Li2MgZnAs2 (P-4m2)

This crystal was derived from Li2MgZnSb2 (P-4m2; itself a constructed crystal) by replacing Sb by As.

How was it computed?
Our DFT code relaxed the cell in HSE06, with our DFT code's soft PAW datasets, plane waves to 420 eV, Gaussian smearing of 0.02 eV. That geometry also served for mBJ (VASP). A copy was also relaxed with r2SCAN (our DFT code) and the machine-learned potential PET-OMat-S.

Computing times, on virtual CPUs of a shared AMD EPYC server
Method | k-points | One run
HSE06 (our DFT code) | 6×6×4 | 63 s on 2 CPUs
r2SCAN (our DFT code) | 6×6×4 | 28 s on 1 CPU
mBJ (VASP) | 6×6×4 | not given
LC-ωPBE (our DFT code) | 4×4×3 | 54 s on 1 CPU
PET-OMat-S | n/a | under 1 s on 1 CPU
One run is the wall time to compute the 6-atom cell from scratch, at fixed geometry with those k-points, plus any analysis of its bands, orbitals and charges, which differs between methods. Semilocal runs correct the energies, forces and stresses of LC-ωPBE (our DFT code) for a coarse k-mesh, and a single run's time leaves them out.

What does the calculation predict?
Property | Method and value
Band gap (eV) | HSE06 gives 1.81, r2SCAN gives 1.58, mBJ gives 1.95
Formation energy (eV/atom) | HSE06 gives −0.732, r2SCAN gives −0.746, PET-OMat-S gives −0.621
Volume per atom (Å³) | HSE06 gives 18.48, r2SCAN gives 18.36, PET-OMat-S gives 18.83
Bulk modulus (GPa) | PET-OMat-S gives 52
Harmonic-mean hole mass (m_e) | r2SCAN gives 0.24, mBJ gives 0.31
Shear modulus (GPa) | PET-OMat-S gives 40
Debye temperature from elasticity (K) | PET-OMat-S gives 406

In HSE06 the gap is direct. LC-ωPBE typically makes a semiconductor's gap 4.5 eV too wide. The hybrid LC-ωPBE in our DFT code disagrees on the band gap, giving 5.72 eV. Local-orbital BLYP in the program SIESTA disagrees on the band gap, giving 0.81 eV.

What is known of its stability?
At 0 K, HSE06 finds no imaginary vibration at the zone centre, though BEEF-vdW in the program VASP finds it unstable, with imaginary vibration at the zone centre (down to 203i cm⁻¹).

Where are the atoms?
The crystal is tetragonal, P-4m2 (No. 115), with a = 4.280 Å, c = 6.053 Å. Its sites are Li 1a (0, 0, 0), 1c (1/2, 1/2, 1/2); Mg 1b (1/2, 1/2, 0); Zn 1d (0, 0, 1/2); As 2g (0, 1/2, 0.258).